Relaxed structures: Mo(110) on Nb2O5(111) (B-type pentoxide structure)

The metal film is strained to fit the substrate, and the learned potential PET-MAD placed it. DFT then relaxed the substrate's upper half and the film's two nearest planes, with the rest of the film rigid.

The substrate's slab alone (24 Nb and 60 O atoms), relaxed in r2SCAN+rVV10:
84
Lattice="6.8354 0 0 -0.7719 14.7427 0 0 0 28.5885" pbc="T T F"
O 2.577 1.034 5.5
O 2.191 8.405 5.5
O -0.003 7.089 5.931
O -0.389 14.46 5.931
O 2.406 4.895 5.97
O 2.02 12.266 5.97
O 0.567 2.934 6.226
O 0.181 10.305 6.226
Nb 2.459 2.632 6.434
O 4.447 2.813 6.386
Nb 2.073 10.003 6.434
O 4.061 10.184 6.386
Nb 2.106 6.618 6.453
Nb 1.72 13.99 6.453
O 3.912 7.046 7.075
O 3.526 14.417 7.075
O 5.759 5.018 7.196
O 5.373 12.39 7.196
Nb 5.933 3.211 7.415
Nb 5.808 6.946 7.417
Nb 5.547 10.582 7.415
Nb 5.422 14.318 7.417
O 1.11 6.429 7.998
O 0.724 13.801 7.998
O 2.33 2.026 8.12
O 1.944 9.398 8.12
O 6.578 1.318 8.31
O 6.192 8.69 8.31
O 0.539 3.811 9.027
O 0.153 11.182 9.027
O 4.784 3.158 9.089
O 4.398 10.53 9.089
O 5.743 6.174 9.511
O 5.357 13.545 9.511
Nb 0.945 5.501 9.843
O 2.858 5.498 9.834
Nb 0.559 12.872 9.843
O 2.472 12.87 9.834
Nb 1.108 1.869 9.9
Nb 0.722 9.241 9.9
O 1.449 0.139 10.266
O 1.063 7.511 10.266
O 4.326 0.739 10.394
O 3.94 8.11 10.394
O 2.54 2.739 10.818
Nb 4.466 2.767 10.797
Nb 4.309 6.381 10.761
O 2.154 10.111 10.818
Nb 4.08 10.137 10.797
Nb 3.923 13.752 10.761
O 6.453 2.145 11.059
O 6.067 9.516 11.059
O 0.551 5.082 11.577
O 0.167 12.454 11.578
O 4.824 4.435 11.659
O 4.439 11.807 11.659
O 5.581 6.907 12.325
O 5.196 14.277 12.326
O 2.988 6.208 12.494
O 2.602 13.582 12.495
O 4.384 1.833 12.813
O 3.997 9.206 12.812
O 1.501 1.312 13.06
O 1.114 8.683 13.062
Nb 6.375 1.262 13.239
Nb 5.987 8.633 13.241
Nb 6.26 5.028 13.27
Nb 5.874 12.398 13.269
O 6.453 3.247 13.585
O 6.067 10.617 13.581
Nb 2.969 1.802 14.022
Nb 2.583 9.172 14.022
Nb 2.871 5.741 14.193
Nb 2.486 13.114 14.194
O 0.881 5.634 14.262
O 0.497 13.001 14.263
O 4.728 5.363 14.413
O 4.345 12.731 14.415
O 2.742 3.56 14.535
O 2.359 10.927 14.528
O 6.155 0.814 14.876
O 5.763 8.189 14.877
O 3.213 0.163 15.005
O 2.827 7.533 15.002

The substrate's slab alone (24 Nb and 60 O atoms), relaxed in r2SCAN+rVV10:
84
Lattice="6.8354 0 0 -0.7719 14.7427 0 0 0 28.5885" pbc="T T F"
O 2.577 1.034 5.5
O 2.191 8.405 5.5
O -0.003 7.089 5.931
O -0.389 14.46 5.931
O 2.406 4.895 5.97
O 2.02 12.266 5.97
O 0.567 2.934 6.226
O 0.181 10.305 6.226
Nb 2.459 2.632 6.434
O 4.447 2.813 6.386
Nb 2.073 10.003 6.434
O 4.061 10.184 6.386
Nb 2.106 6.618 6.453
Nb 1.72 13.99 6.453
O 3.912 7.046 7.075
O 3.526 14.417 7.075
O 5.759 5.018 7.196
O 5.373 12.39 7.196
Nb 5.933 3.211 7.415
Nb 5.808 6.946 7.417
Nb 5.547 10.582 7.415
Nb 5.422 14.318 7.417
O 1.11 6.429 7.998
O 0.724 13.801 7.998
O 2.33 2.026 8.12
O 1.944 9.398 8.12
O 6.578 1.318 8.31
O 6.192 8.69 8.31
O 0.539 3.811 9.027
O 0.153 11.182 9.027
O 4.784 3.158 9.089
O 4.398 10.53 9.089
O 5.743 6.174 9.511
O 5.357 13.545 9.511
Nb 0.945 5.501 9.843
O 2.858 5.498 9.834
Nb 0.559 12.872 9.843
O 2.472 12.87 9.834
Nb 1.108 1.869 9.9
Nb 0.722 9.241 9.9
O 1.449 0.139 10.266
O 1.063 7.511 10.266
O 4.326 0.739 10.394
O 3.94 8.11 10.394
O 2.508 2.763 10.799
Nb 4.433 2.79 10.804
Nb 4.301 6.391 10.778
O 2.122 10.134 10.799
Nb 4.047 10.161 10.804
Nb 3.915 13.762 10.778
O 6.468 2.093 11.146
O 6.082 9.465 11.146
O 4.844 4.451 11.64
O 0.597 5.1 11.578
O 4.458 11.823 11.64
O 0.211 12.471 11.578
O 5.647 6.942 12.351
O 5.261 14.313 12.351
O 3.058 6.23 12.551
O 2.672 13.601 12.551
O 4.264 1.844 12.651
O 3.878 9.215 12.651
Nb 6.413 1.336 13.232
Nb 6.027 8.707 13.232
Nb 6.306 5.068 13.257
Nb 5.92 12.44 13.257
O 6.466 3.256 13.471
O 6.08 10.627 13.471
O 1.468 1.226 13.579
O 1.082 8.597 13.579
Nb 3.279 1.651 14.197
Nb 2.94 5.636 14.238
Nb 2.893 9.023 14.197
Nb 2.554 13.007 14.238
O 0.944 5.466 14.293
O 0.558 12.837 14.293
O 4.829 5.341 14.443
O 4.443 12.713 14.443
O 5.387 1.184 14.714
O 2.982 3.377 14.685
O 5.001 8.555 14.714
O 2.596 10.748 14.685
O 2.814 7.244 15.16
O 2.428 14.615 15.16

The strained film alone (56 Mo atoms), relaxed in r2SCAN+rVV10:
56
Lattice="6.8354 0 0 -0.7719 14.7427 0 0 0 28.5885" pbc="T T F"
Mo 1.17 1.012 17.557
Mo 5.51 2.065 17.557
Mo 3.013 3.118 17.557
Mo 0.517 4.171 17.557
Mo 4.856 5.224 17.557
Mo 2.36 6.277 17.557
Mo -0.137 7.331 17.557
Mo 4.202 8.384 17.557
Mo 1.706 9.437 17.557
Mo 6.045 10.49 17.557
Mo 3.549 11.543 17.557
Mo 1.052 12.596 17.557
Mo 5.391 13.649 17.557
Mo 2.895 14.702 17.557
Mo 5.834 0.495 19.651
Mo 3.338 1.548 19.651
Mo 0.842 2.602 19.651
Mo 5.181 3.655 19.651
Mo 2.684 4.708 19.651
Mo 0.188 5.761 19.651
Mo 4.527 6.814 19.651
Mo 2.031 7.867 19.651
Mo -0.466 8.92 19.651
Mo 3.873 9.973 19.651
Mo 1.377 11.026 19.651
Mo 5.716 12.079 19.651
Mo 3.22 13.132 19.651
Mo 0.723 14.185 19.651
Mo 1.169 1.022 21.854
Mo 5.508 2.075 21.854
Mo 3.012 3.128 21.854
Mo 0.515 4.181 21.854
Mo 4.854 5.234 21.854
Mo 2.358 6.287 21.854
Mo -0.138 7.34 21.854
Mo 4.201 8.393 21.854
Mo 1.704 9.446 21.854
Mo 6.043 10.499 21.854
Mo 3.547 11.552 21.854
Mo 1.051 12.605 21.854
Mo 5.39 13.658 21.854
Mo 2.893 14.711 21.854
Mo 5.835 0.495 24.076
Mo 3.338 1.548 24.076
Mo 0.842 2.601 24.076
Mo 5.181 3.654 24.076
Mo 2.685 4.707 24.076
Mo 0.188 5.76 24.076
Mo 4.527 6.814 24.076
Mo 2.031 7.867 24.076
Mo -0.465 8.92 24.076
Mo 3.874 9.973 24.076
Mo 1.377 11.026 24.076
Mo 5.716 12.079 24.076
Mo 3.22 13.132 24.076
Mo 0.724 14.185 24.076
